Relaxed structures: F-43m BeS(100) on P-421m BaTe3(001)

10 cells of BeS(100) on 2 of BaTe3(001), with [012] along [110]; the film is strained by +3.6% and +3.6% in the plane and −3.1% along its normal. The learned potential PET-MAD placed the film on the substrate, for up to three pairs of terminations. DFT then relaxed up to 6 Å on each side of the interface, with the rest of the substrate held and the rest of the film rigid, and the same atoms of each slab alone.

The interface (20 Ba, 80 Be, 80 S and 60 Te atoms), relaxed in r2SCAN+rVV10:
240
Lattice="7.9709 7.9709 0 -7.9709 7.9709 0 0 0 56" pbc="T T F"
Te -1.604 2.402 7.176
Te 1.576 5.581 7.177
Te -1.604 10.373 7.176
Te 1.576 13.551 7.177
Te -0.013 3.99 8.827
Te -0.013 11.961 8.827
Ba -0.004 0.017 9.262
Ba -3.996 4.002 9.262
Ba 3.975 4.002 9.262
Ba -0.004 7.987 9.262
Te -3.98 7.982 10.033
Te 3.991 7.982 10.033
Te -2.316 6.306 11.524
Te 5.655 6.306 11.524
Te -5.657 9.646 11.526
Te 2.314 9.646 11.526
Te -1.648 2.346 11.568
Te 1.638 5.632 11.567
Te -1.648 10.317 11.568
Te 1.638 13.603 11.567
Te 0 3.985 13.192
Te 0 11.956 13.192
Ba 0 0 13.729
Ba -3.985 3.985 13.729
Ba 3.985 3.985 13.729
Ba 0 7.971 13.729
Te -3.985 7.971 14.266
Te 3.985 7.971 14.266
Te -2.385 6.37 15.926
Te 5.586 6.37 15.926
Te -5.586 9.572 15.926
Te 2.385 9.572 15.926
Te -1.601 2.385 15.958
Te 1.601 5.586 15.958
Te -1.601 10.356 15.958
Te 1.601 13.557 15.958
Te 0 3.985 17.618
Te 0 11.956 17.618
Ba 0 0 18.155
Ba -3.985 3.985 18.155
Ba 3.985 3.985 18.155
Ba 0 7.971 18.155
Te -3.985 7.971 18.693
Te 3.985 7.971 18.693
Te -1.601 2.385 20.384
Te 1.601 5.586 20.384
Te -2.385 6.37 20.353
Te 5.586 6.37 20.353
Te -5.586 9.572 20.353
Te 2.385 9.572 20.353
Te -1.601 10.356 20.384
Te 1.601 13.557 20.384
Te 0 3.985 22.044
Te 0 11.956 22.044
Ba 0 0 22.582
Ba -3.985 3.985 22.582
Ba 3.985 3.985 22.582
Ba 0 7.971 22.582
Te -3.985 7.971 23.119
Te 3.985 7.971 23.119
Te -2.323 6.344 24.67
Te -1.714 10.326 24.718
Te 1.577 5.708 24.76
Te -5.506 9.6 24.815
Te 2.434 9.556 24.806
Te 1.684 13.6 24.788
Te -1.47 2.24 24.921
Te 5.633 6.458 24.852
Te -0.253 12.137 26.167
Te 0.041 4.069 26.386
Ba -3.705 3.981 26.75
Ba -7.536 8.021 27.221
Ba 3.748 4.859 27.333
Ba -0.515 8.036 27.284
Te -4.074 7.909 27.758
Te 1.6 10.818 28.321
Te -5.263 10.146 29.207
Te -2.967 5.81 29.423
Te 1.84 6.988 29.42
Te -0.55 12.221 29.635
S 0.035 3.838 29.879
S 3.489 10.252 29.897
S -6.719 7.225 30.002
S -1.601 8.912 29.968
S 5.027 5.518 30.072
Be 0.767 5.452 30.962
Be 2.47 8.76 30.988
Be 3.884 11.934 31.037
Be -2.247 7.432 31.124
Be -5.767 8.607 31.098
Be 0.731 13.685 31.147
Be -0.883 10.294 31.157
Be 4.11 4.15 31.295
Be -0.6 2.79 31.394
Be 5.435 6.822 31.518
S 0.857 9.586 32.224
S 2.358 12.766 32.231
S -2.422 3.251 32.273
S 2.391 4.761 32.294
S -0.752 6.393 32.253
S -4.026 7.995 32.254
S 3.99 7.995 32.329
S 0.775 1.61 32.375
S -2.421 11.136 32.399
S -0.806 14.36 32.472
Be -4.78 6.401 33.429
Be 0.028 7.992 33.42
Be 1.607 11.155 33.432
Be 1.614 3.203 33.525
Be -1.592 4.87 33.472
Be 3.153 6.373 33.503
Be -3.235 9.532 33.504
Be 4.786 9.608 33.502
Be -0.01 0.042 33.573
Be -1.607 12.724 33.584
S -3.202 5.606 34.65
S -1.587 8.769 34.647
S -0.01 4.015 34.663
S 4.758 5.595 34.694
S -6.367 7.184 34.673
S 1.589 7.193 34.66
S 6.356 8.807 34.691
S -4.79 10.37 34.696
S 3.188 10.386 34.659
S 0.022 11.949 34.674
Be -0.801 2.408 35.848
Be -3.99 4.002 35.848
Be 3.981 4.002 35.848
Be 0.793 5.596 35.848
Be -2.396 7.19 35.848
Be 5.575 7.19 35.848
Be -5.584 8.784 35.848
Be 2.387 8.784 35.848
Be -0.801 10.379 35.848
Be 0.793 13.567 35.848
S 0.793 1.611 37.027
S -2.396 3.205 37.027
S 2.387 4.799 37.027
S -0.801 6.393 37.027
S -3.99 7.987 37.027
S 3.981 7.987 37.027
S 0.793 9.582 37.027
S -2.396 11.176 37.027
S 2.387 12.77 37.027
S -0.801 14.364 37.027
Be -0.004 0.017 38.205
Be 1.59 3.205 38.205
Be -1.598 4.799 38.205
Be -4.787 6.393 38.205
Be 3.184 6.393 38.205
Be -0.004 7.987 38.205
Be -3.192 9.582 38.205
Be 4.778 9.582 38.205
Be 1.59 11.176 38.205
Be -1.598 12.77 38.205
S -0.004 4.002 39.384
S -3.192 5.596 39.384
S 4.778 5.596 39.384
S -6.381 7.19 39.384
S 1.59 7.19 39.384
S -1.598 8.784 39.384
S 6.372 8.784 39.384
S -4.787 10.379 39.384
S 3.184 10.379 39.384
S -0.004 11.973 39.384
Be -0.801 2.408 40.562
Be -3.99 4.002 40.562
Be 3.981 4.002 40.562
Be 0.793 5.596 40.562
Be -2.396 7.19 40.562
Be 5.575 7.19 40.562
Be -5.584 8.784 40.562
Be 2.387 8.784 40.562
Be -0.801 10.379 40.562
Be 0.793 13.567 40.562
S 0.793 1.611 41.741
S -2.396 3.205 41.741
S 2.387 4.799 41.741
S -0.801 6.393 41.741
S -3.99 7.987 41.741
S 3.981 7.987 41.741
S 0.793 9.582 41.741
S -2.396 11.176 41.741
S 2.387 12.77 41.741
S -0.801 14.364 41.741
Be -0.004 0.017 42.919
Be 1.59 3.205 42.919
Be -1.598 4.799 42.919
Be -4.787 6.393 42.919
Be 3.184 6.393 42.919
Be -0.004 7.987 42.919
Be -3.192 9.582 42.919
Be 4.778 9.582 42.919
Be 1.59 11.176 42.919
Be -1.598 12.77 42.919
S -0.004 3.999 44.076
S -3.193 5.595 44.098
S 4.778 5.593 44.076
S -6.381 7.188 44.076
S 1.59 7.189 44.098
S -1.599 8.782 44.076
S 6.372 8.783 44.098
S -4.787 10.377 44.098
S 3.184 10.376 44.076
S -0.005 11.972 44.098
Be -0.791 2.428 45.258
Be 3.992 4.022 45.258
Be 0.783 5.572 45.257
Be -2.385 7.21 45.258
Be 5.565 7.166 45.257
Be -5.594 8.76 45.257
Be 2.398 8.804 45.258
Be -0.812 10.354 45.257
Be 3.971 11.949 45.257
Be 0.804 13.587 45.258
S 0.795 1.61 46.442
S -2.394 3.205 46.442
S 2.388 4.799 46.442
S -0.799 6.393 46.442
S -3.988 7.987 46.442
S 3.983 7.987 46.442
S 0.794 9.582 46.442
S -2.393 11.175 46.442
S 2.389 12.769 46.442
S -0.8 14.364 46.442
Be 2.002 2.999 47.476
Be -2.004 5.002 47.477
Be -4.375 6.188 47.476
Be 2.778 6.596 47.477
Be 0.408 7.782 47.476
Be 7.561 8.19 47.477
Be 5.19 9.376 47.476
Be -3.598 9.785 47.477
Be 1.184 11.379 47.477
Be -1.186 12.565 47.476
S -3.187 5.603 48.872
S 1.596 7.197 48.872
S 6.378 8.791 48.872
S -4.781 10.385 48.872
S 0.002 11.979 48.872

The strained slab of F-43m BeS(100) alone (80 Be and 80 S atoms), relaxed in r2SCAN+rVV10:
160
Lattice="7.9709 7.9709 0 -7.9709 7.9709 0 0 0 32" pbc="T T F"
S 0.007 4.033 6.485
S 4.789 5.628 6.485
S -6.37 7.221 6.485
S -1.587 8.815 6.485
S 3.195 10.41 6.485
Be -0.585 2.841 7.864
Be 4.197 4.436 7.865
Be 0.605 5.222 7.865
Be 5.387 6.816 7.865
Be -2.179 7.624 7.864
Be -5.771 8.409 7.865
Be 2.603 9.218 7.864
Be -0.989 10.004 7.865
Be 3.793 11.598 7.864
Be 1.009 14.001 7.864
S 0.807 1.641 8.925
S -2.382 3.234 8.925
S 2.4 4.828 8.925
S -0.788 6.423 8.925
S -3.976 8.017 8.925
S 3.995 8.018 8.925
S 0.807 9.61 8.925
S -2.382 11.206 8.925
S 2.401 12.799 8.925
S -0.788 14.393 8.925
Be -0.014 0.057 10.116
Be 1.627 3.223 10.116
Be -1.608 4.84 10.116
Be -4.75 6.411 10.116
Be 3.175 6.434 10.116
Be 0.033 8.005 10.116
Be -3.202 9.623 10.116
Be 4.815 9.6 10.116
Be 1.58 11.216 10.116
Be -1.562 12.788 10.116
S 0.009 4.031 11.282
S -3.18 5.625 11.299
S 4.792 5.625 11.282
S -6.368 7.219 11.282
S 1.604 7.219 11.299
S -1.585 8.813 11.282
S 6.386 8.813 11.299
S -4.773 10.408 11.299
S 3.197 10.408 11.282
S 0.009 12.002 11.299
Be -0.788 2.437 12.464
Be -3.977 4.031 12.464
Be 3.994 4.031 12.464
Be 0.806 5.625 12.464
Be -2.383 7.219 12.464
Be 5.588 7.219 12.464
Be -5.571 8.814 12.464
Be 2.4 8.814 12.464
Be -0.788 10.408 12.464
Be 0.806 13.596 12.464
S 0.806 1.64 13.642
S -2.383 3.234 13.642
S 2.4 4.828 13.642
S -0.788 6.422 13.642
S -3.977 8.017 13.642
S 3.994 8.017 13.642
S 0.806 9.611 13.642
S -2.383 11.205 13.642
S 2.4 12.799 13.642
S -0.788 14.393 13.642
Be 0.009 0.046 14.821
Be 1.603 3.234 14.821
Be -1.585 4.828 14.821
Be -4.774 6.422 14.821
Be 3.197 6.422 14.821
Be 0.009 8.017 14.821
Be -3.18 9.611 14.821
Be 4.791 9.611 14.821
Be 1.603 11.205 14.821
Be -1.585 12.799 14.821
S 0.009 4.031 15.999
S -3.18 5.625 15.999
S 4.791 5.625 15.999
S -6.368 7.219 15.999
S 1.603 7.219 15.999
S -1.585 8.814 15.999
S 6.385 8.814 15.999
S -4.774 10.408 15.999
S 3.197 10.408 15.999
S 0.009 12.002 15.999
Be -0.788 2.437 17.178
Be -3.977 4.031 17.178
Be 3.994 4.031 17.178
Be 0.806 5.625 17.178
Be -2.383 7.219 17.178
Be 5.588 7.219 17.178
Be -5.571 8.814 17.178
Be 2.4 8.814 17.178
Be -0.788 10.408 17.178
Be 0.806 13.596 17.178
S 0.806 1.64 18.356
S -2.383 3.234 18.356
S 2.4 4.828 18.356
S -0.788 6.422 18.356
S -3.977 8.017 18.356
S 3.994 8.017 18.356
S 0.806 9.611 18.356
S -2.383 11.205 18.356
S 2.4 12.799 18.356
S -0.788 14.393 18.356
Be 0.009 0.046 19.535
Be 1.603 3.234 19.535
Be -1.585 4.828 19.535
Be -4.774 6.422 19.535
Be 3.197 6.422 19.535
Be 0.009 8.017 19.535
Be -3.18 9.611 19.535
Be 4.791 9.611 19.535
Be 1.603 11.205 19.535
Be -1.585 12.799 19.535
S 0.008 4.028 20.691
S -3.18 5.624 20.713
S 4.791 5.622 20.691
S -6.368 7.217 20.691
S 1.603 7.218 20.713
S -1.586 8.811 20.691
S 6.385 8.812 20.713
S -4.774 10.406 20.713
S 3.197 10.405 20.691
S 0.008 12.001 20.713
Be -0.778 2.457 21.873
Be -3.987 4.007 21.873
Be 4.005 4.051 21.873
Be 0.796 5.601 21.873
Be -2.372 7.239 21.873
Be 5.578 7.195 21.873
Be -5.581 8.789 21.873
Be 2.411 8.833 21.873
Be -0.799 10.383 21.873
Be 0.817 13.616 21.873
S 0.808 1.639 23.058
S -2.381 3.234 23.057
S 2.401 4.828 23.057
S -0.786 6.422 23.058
S -3.976 8.017 23.057
S 3.996 8.016 23.058
S 0.807 9.611 23.057
S -2.381 11.204 23.058
S 2.402 12.799 23.058
S -0.787 14.393 23.057
Be 2.015 3.029 24.091
Be -1.991 5.031 24.092
Be -4.362 6.217 24.091
Be 2.791 6.625 24.092
Be 0.421 7.811 24.091
Be 7.574 8.219 24.092
Be 5.203 9.405 24.091
Be -3.585 9.814 24.092
Be 1.197 11.408 24.092
Be -1.173 12.594 24.091
S -3.174 5.632 25.488
S 1.609 7.226 25.488
S 6.391 8.82 25.488
S -4.768 10.414 25.488
S 0.014 12.009 25.488

The interface (20 Ba, 80 Be, 80 S and 60 Te atoms), relaxed in r2SCAN+rVV10:
240
Lattice="7.9709 7.9709 0 -7.9709 7.9709 0 0 0 56" pbc="T T F"
Te -1.604 2.402 7.433
Te 1.576 5.581 7.434
Te -1.604 10.373 7.433
Te 1.576 13.551 7.434
Te -0.013 3.99 9.084
Te -0.013 11.961 9.084
Ba -0.004 0.017 9.518
Ba -3.996 4.002 9.519
Ba 3.975 4.002 9.519
Ba -0.004 7.987 9.518
Te -3.98 7.982 10.289
Te 3.991 7.982 10.289
Te -1.648 2.346 11.825
Te 1.638 5.632 11.823
Te -2.316 6.306 11.781
Te 5.655 6.306 11.781
Te -5.657 9.646 11.782
Te 2.314 9.646 11.782
Te -1.648 10.317 11.825
Te 1.638 13.603 11.823
Te 0 3.985 13.448
Te 0 11.956 13.448
Ba 0 0 13.986
Ba -3.985 3.985 13.986
Ba 3.985 3.985 13.986
Ba 0 7.971 13.986
Te -3.985 7.971 14.523
Te 3.985 7.971 14.523
Te -1.601 2.385 16.215
Te 1.601 5.586 16.215
Te -2.385 6.37 16.183
Te 5.586 6.37 16.183
Te -5.586 9.572 16.183
Te 2.385 9.572 16.183
Te -1.601 10.356 16.215
Te 1.601 13.557 16.215
Te 0 3.985 17.875
Te 0 11.956 17.875
Ba 0 0 18.412
Ba -3.985 3.985 18.412
Ba 3.985 3.985 18.412
Ba 0 7.971 18.412
Te -3.985 7.971 18.949
Te 3.985 7.971 18.949
Te -1.601 2.385 20.641
Te 1.601 5.586 20.641
Te -2.385 6.37 20.609
Te 5.586 6.37 20.609
Te -5.586 9.572 20.609
Te 2.385 9.572 20.609
Te -1.601 10.356 20.641
Te 1.601 13.557 20.641
Te 0 3.985 22.301
Te 0 11.956 22.301
Ba 0 0 22.838
Ba -3.985 3.985 22.838
Ba 3.985 3.985 22.838
Ba 0 7.971 22.838
Te -3.985 7.971 23.376
Te 3.985 7.971 23.376
Te -2.399 6.295 24.978
Te 5.66 6.375 24.967
Te -5.573 9.64 24.987
Te 2.303 9.56 24.965
Te 1.661 5.617 25.128
Te 1.669 13.561 25.142
Te -1.666 2.349 25.165
Te -1.667 10.345 25.169
Te 0.008 3.992 26.646
Te 0.01 11.959 26.682
Ba -0.175 7.9 27.294
Ba -7.82 7.992 27.285
Ba 4.136 4.292 27.473
Ba 3.793 11.601 27.495
Te -3.998 7.952 27.607
Te 3.96 7.949 27.687
Te -2.457 6.179 29.17
Te -5.55 9.717 29.166
Te 5.749 6.7 29.438
Te 2.184 9.196 29.458
Be -3.144 5.726 31.447
Be 1.719 7.468 31.356
Be 6.2 8.39 31.351
Be -4.878 10.131 31.45
S 3.168 6.308 31.931
S 4.751 9.544 31.939
S 1.509 3.172 31.988
S -1.564 4.707 31.984
S -4.886 6.36 32.001
S -0.066 7.958 31.954
S -3.14 9.487 32.005
S 1.588 11.109 31.994
S -1.647 12.709 31.989
S 0.012 15.863 31.955
Be -0.032 11.908 32.749
Be 2.334 4.766 33.149
Be 3.959 7.924 33.128
Be 0.828 9.487 33.145
Be -2.522 11.14 33.145
Be 2.467 12.68 33.145
Be -0.885 14.33 33.141
Be 0.728 1.544 33.152
Be -2.387 3.114 33.15
Be -0.782 6.333 33.151
Be -4.013 7.924 33.182
S -0.807 10.357 34.334
S 0.752 13.461 34.332
S -0.82 2.344 34.368
S 3.924 3.958 34.367
S 0.765 5.535 34.367
S -2.403 7.128 34.358
S 5.532 7.132 34.361
S -5.623 8.719 34.359
S 2.385 8.716 34.362
S 3.992 11.891 34.367
Be -0.027 3.939 35.53
Be -3.201 5.527 35.526
Be 4.744 5.535 35.527
Be 1.574 7.121 35.525
Be 6.342 8.727 35.525
Be -4.825 10.321 35.526
Be 3.173 10.313 35.527
Be -6.384 7.17 35.555
Be -1.642 8.677 35.555
Be -0.027 11.909 35.581
S 1.567 3.141 36.714
S -1.622 4.736 36.714
S -4.81 6.33 36.714
S 3.161 6.33 36.714
S -0.027 7.924 36.714
S -3.216 9.518 36.714
S 4.755 9.518 36.714
S 1.567 11.112 36.714
S -1.622 12.706 36.714
S -0.027 15.895 36.714
Be 0.77 1.547 37.893
Be -2.419 3.141 37.893
Be 2.364 4.736 37.893
Be -0.824 6.33 37.893
Be -4.013 7.924 37.893
Be 3.958 7.924 37.893
Be 0.77 9.518 37.893
Be -2.419 11.112 37.893
Be 2.364 12.706 37.893
Be -0.825 14.301 37.893
S -0.825 2.344 39.071
S 0.77 5.533 39.071
S -2.419 7.127 39.071
S 5.552 7.127 39.071
S -5.607 8.721 39.071
S 2.364 8.721 39.071
S -0.824 10.315 39.071
S -4.013 11.909 39.071
S 3.958 11.909 39.071
S 0.77 13.504 39.071
Be -0.027 3.938 40.25
Be -3.216 5.533 40.25
Be 4.755 5.533 40.25
Be -6.404 7.127 40.25
Be 1.567 7.127 40.25
Be -1.622 8.721 40.25
Be 6.349 8.721 40.25
Be -4.81 10.315 40.25
Be 3.161 10.315 40.25
Be -0.027 11.909 40.25
S 1.567 3.141 41.428
S -1.622 4.736 41.428
S -4.81 6.33 41.428
S 3.161 6.33 41.428
S -0.027 7.924 41.428
S -3.216 9.518 41.428
S 4.755 9.518 41.428
S 1.567 11.112 41.428
S -1.622 12.706 41.428
S -0.027 15.895 41.428
Be 0.77 1.547 42.606
Be -2.419 3.141 42.606
Be 2.364 4.736 42.606
Be -0.824 6.33 42.606
Be -4.013 7.924 42.606
Be 3.958 7.924 42.606
Be 0.77 9.518 42.606
Be -2.419 11.112 42.606
Be 2.364 12.706 42.606
Be -0.825 14.301 42.606
S -0.825 2.344 43.785
S 0.77 5.533 43.785
S -2.419 7.127 43.785
S 5.552 7.127 43.785
S -5.607 8.721 43.785
S 2.364 8.721 43.785
S -0.824 10.315 43.785
S -4.013 11.909 43.785
S 3.958 11.909 43.785
S 0.77 13.504 43.785
Be -0.028 3.938 44.942
Be 4.754 5.532 44.942
Be -6.405 7.126 44.942
Be -1.622 8.72 44.942
Be 3.16 10.315 44.942
Be -3.216 5.532 44.952
Be 1.567 7.127 44.952
Be 6.349 8.721 44.952
Be -4.81 10.315 44.952
Be -0.027 11.909 44.952
S 1.561 3.142 46.122
S -1.616 4.732 46.125
S -4.816 6.33 46.122
S 3.167 6.326 46.125
S -0.033 7.925 46.122
S -3.21 9.514 46.125
S 4.749 9.519 46.122
S 1.572 11.109 46.125
S -1.627 12.707 46.122
S -0.022 15.891 46.125
Be 0.772 1.546 47.315
Be -2.419 3.138 47.314
Be 2.363 4.732 47.314
Be -0.822 6.329 47.315
Be -4.014 7.92 47.314
Be 3.96 7.923 47.315
Be 0.769 9.514 47.314
Be -2.416 11.111 47.315
Be 2.366 12.705 47.315
Be -0.825 14.297 47.314
S -0.865 2.258 48.522
S -3.963 4.029 48.523
S 0.82 5.623 48.523
S -2.459 7.041 48.522
S 5.602 7.218 48.523
S 2.324 8.635 48.522
S -5.557 8.812 48.523
S -0.775 10.406 48.523
S -4.053 11.823 48.522
S 0.729 13.417 48.522
Be -0.032 3.945 48.609
Be 4.751 5.539 48.609
Be -6.409 7.133 48.609
Be -1.626 8.727 48.609
Be 3.156 10.322 48.609

The strained slab of F-43m BeS(100) alone (80 Be and 80 S atoms), relaxed in r2SCAN+rVV10:
160
Lattice="7.9709 7.9709 0 -7.9709 7.9709 0 0 0 30.24" pbc="T T F"
Be -3.216 5.53 6.702
Be 1.567 7.124 6.704
Be 6.35 8.717 6.703
Be -4.81 10.311 6.703
Be -0.028 11.906 6.718
S 1.48 3.181 6.839
S -1.536 4.689 6.838
S 3.247 6.284 6.84
S -4.896 6.37 6.839
S -0.114 7.964 6.841
S -3.13 9.471 6.84
S 4.669 9.558 6.839
S 1.653 11.066 6.842
S -1.709 12.747 6.842
S 0.059 15.848 6.84
Be 0.77 1.544 8.056
Be -2.418 3.138 8.055
Be 2.363 4.732 8.055
Be -0.825 6.326 8.056
Be -4.013 7.92 8.057
Be 3.958 7.921 8.056
Be 0.77 9.515 8.058
Be -2.42 11.109 8.057
Be 2.365 12.704 8.057
Be -0.825 14.298 8.057
S -0.825 2.341 9.256
S 0.77 5.53 9.256
S -2.418 7.123 9.257
S 5.552 7.124 9.257
S -5.607 8.718 9.257
S 2.364 8.717 9.257
S -0.825 10.312 9.258
S -4.014 11.906 9.256
S 3.959 11.907 9.257
S 0.77 13.501 9.258
Be -0.028 3.935 10.432
Be -3.216 5.53 10.434
Be 4.755 5.529 10.432
Be -6.404 7.124 10.433
Be 1.566 7.123 10.434
Be -1.622 8.717 10.433
Be 6.349 8.718 10.434
Be -4.81 10.312 10.434
Be 3.161 10.312 10.432
Be -0.028 11.906 10.434
S 1.566 3.138 11.61
S -1.622 4.732 11.61
S -4.81 6.327 11.61
S 3.161 6.327 11.61
S -0.028 7.921 11.61
S -3.216 9.515 11.61
S 4.755 9.515 11.61
S 1.567 11.109 11.61
S -1.622 12.703 11.61
S -0.028 15.892 11.61
Be 0.769 1.544 12.788
Be -2.419 3.138 12.788
Be 2.364 4.732 12.788
Be -0.825 6.327 12.788
Be -4.013 7.921 12.788
Be 3.958 7.921 12.788
Be 0.769 9.515 12.788
Be -2.419 11.109 12.788
Be 2.364 12.703 12.788
Be -0.825 14.297 12.788
S -0.825 2.341 13.967
S 0.769 5.53 13.967
S -2.419 7.124 13.967
S 5.552 7.124 13.967
S -5.607 8.718 13.967
S 2.364 8.718 13.967
S -0.825 10.312 13.967
S -4.013 11.906 13.967
S 3.958 11.906 13.967
S 0.769 13.5 13.967
Be -0.028 3.935 15.145
Be -3.216 5.53 15.145
Be 4.755 5.53 15.145
Be -6.404 7.124 15.145
Be 1.567 7.124 15.145
Be -1.622 8.718 15.145
Be 6.349 8.718 15.145
Be -4.81 10.312 15.145
Be 3.161 10.312 15.145
Be -0.028 11.906 15.145
S 1.566 3.138 16.324
S -1.622 4.732 16.324
S -4.81 6.327 16.324
S 3.161 6.327 16.324
S -0.028 7.921 16.324
S -3.216 9.515 16.324
S 4.755 9.515 16.324
S 1.567 11.109 16.324
S -1.622 12.703 16.324
S -0.028 15.892 16.324
Be 0.769 1.544 17.502
Be -2.419 3.138 17.502
Be 2.364 4.732 17.502
Be -0.825 6.327 17.502
Be -4.013 7.921 17.502
Be 3.958 7.921 17.502
Be 0.769 9.515 17.502
Be -2.419 11.109 17.502
Be 2.364 12.703 17.502
Be -0.825 14.297 17.502
S -0.825 2.341 18.681
S 0.769 5.53 18.681
S -2.419 7.124 18.681
S 5.552 7.124 18.681
S -5.607 8.718 18.681
S 2.364 8.718 18.681
S -0.825 10.312 18.681
S -4.013 11.906 18.681
S 3.958 11.906 18.681
S 0.769 13.5 18.681
Be -0.028 3.935 19.838
Be -3.216 5.529 19.847
Be 4.754 5.529 19.838
Be -6.405 7.123 19.838
Be 1.567 7.124 19.847
Be -1.623 8.717 19.838
Be 6.349 8.718 19.847
Be -4.81 10.312 19.847
Be 3.16 10.311 19.838
Be -0.027 11.906 19.847
S 1.561 3.139 21.018
S -1.616 4.729 21.021
S -4.816 6.327 21.018
S 3.166 6.323 21.021
S -0.034 7.922 21.018
S -3.21 9.511 21.021
S 4.749 9.516 21.018
S 1.572 11.105 21.021
S -1.628 12.704 21.018
S -0.022 15.888 21.021
Be 0.772 1.543 22.21
Be -2.42 3.134 22.209
Be 2.363 4.729 22.209
Be -0.822 6.325 22.21
Be -4.014 7.917 22.209
Be 3.96 7.92 22.21
Be 0.769 9.511 22.209
Be -2.416 11.108 22.21
Be 2.366 12.702 22.21
Be -0.825 14.294 22.209
S -0.865 2.255 23.417
S -3.963 4.026 23.419
S 0.819 5.62 23.419
S -2.459 7.037 23.417
S 5.602 7.214 23.419
S 2.323 8.632 23.417
S -5.557 8.809 23.419
S -0.775 10.403 23.419
S -4.053 11.82 23.417
S 0.729 13.414 23.417
Be -0.032 3.942 23.505
Be 4.75 5.536 23.505
Be -6.409 7.13 23.505
Be -1.626 8.724 23.505
Be 3.156 10.319 23.505
